Relaxed point defects in Nb3Sc6C8 (P1)

Each is one defect in a periodic cell, named by the atoms that it adds and removes. Nearby atoms may have rearranged, and its site needn't be the most stable one. Unless it was free, the lattice is the bulk crystal's, which may come from another functional.

One interstitial He atom (C24HeNb9Sc18, net moment 1.9 μB), relaxed in r2SCAN with the lattice free:
52
Lattice="-6.6643 -5.5948 0.0609 1.8374 7.3634 7.0068 -5.491 3.7798 -7.0364" pbc="T T T"
C -6.477 1.039 -5.407
Nb -4.522 4.712 -4.812
C -10.285 -2.981 -4.673
Sc -8.376 0.409 -4.261
C -6.399 3.939 -4.011
Sc -5.561 1.907 -3.48
Sc -11.227 1.895 -3.446
C -4.687 -0.207 -3.094
C -3.677 5.381 -3.111
Sc -2.729 3.323 -2.668
Sc -8.399 3.317 -2.63
C -7.574 1.195 -2.192
C -1.899 1.207 -2.212
C -6.551 6.781 -2.232
Sc -5.583 4.678 -1.961
Sc -6.583 -0.883 -1.942
C -4.623 2.58 -1.487
C -3.621 8.177 -1.515
Nb -8.165 6.251 -1.266
Nb -9.205 0.654 -1.204
Nb -3.542 0.671 -1.224
C -2.806 -1.364 -0.661
C -7.475 4.202 -0.666
C -1.809 4.226 -0.7
Sc -5.546 7.718 -0.351
Sc -7.586 -3.381 -0.304
Sc -6.55 2.128 -0.328
Sc -3.764 3.38 0.434
Sc -2.73 8.886 0.413
Sc -4.769 -2.216 0.458
C -2.905 1.305 0.824
C -7.57 6.868 0.819
C -1.898 6.877 0.789
Nb -2.189 -0.687 1.327
Nb -6.818 4.906 1.292
Nb -1.146 4.919 1.275
C -5.643 2.805 1.631
C 0.017 2.817 1.599
Nb -4.722 0.912 2.198
Nb -3.717 6.467 2.184
C -3.795 -1.195 2.342
C -2.776 4.397 2.307
Sc -1.883 2.205 2.728
Sc -7.552 2.198 2.774
C -5.571 5.724 3.037
C -6.587 0.141 3.061
Sc -4.733 3.688 3.562
C -3.855 1.581 3.943
Sc -1.904 5.119 4.364
Sc 0.878 6.458 4.974
C -3.794 4.352 5.551
He 1.796 7.246 6.879
